Relaxed structures from a DFT study of gaseous RuCpH; name: (cyclopentadienyl)hydridoruthenium

They can include metastable forms and fragments. An ion may have rearranged or come apart. Learned potentials proposed many of the starting structures.

The cation of RuCpH (5 C, 6 H and 1 Ru atoms, charge +1, doublet), relaxed in ωB97X-D3(BJ):
12
pbc="F F F"
Ru -0.514 1.083 -0.808
C -0.706 -0.102 0.909
C -0.63 -0.934 -0.255
C 0.673 -0.738 -0.836
C 1.414 0.139 -0.007
C 0.552 0.591 1.021
H -1.54 -0.018 1.588
H -1.396 -1.599 -0.623
H 1.026 -1.201 -1.747
H 2.418 0.495 -0.196
H 0.796 1.321 1.78
H -2.095 0.963 -0.826

The anion of RuCpH (5 C, 6 H and 1 Ru atoms, charge -1, doublet), relaxed in ωB97X-D3(BJ):
12
pbc="F F F"
Ru 0.986 -1.044 -0.193
C 0.51 1.037 -0.266
C 0.204 0.503 1.047
C -0.883 -0.413 0.908
C -1.206 -0.486 -0.482
C -0.389 0.44 -1.201
H 1.231 1.812 -0.482
H 0.66 0.813 1.977
H -1.366 -0.961 1.704
H -1.972 -1.116 -0.916
H -0.437 0.639 -2.262
H 2.663 -1.224 0.169
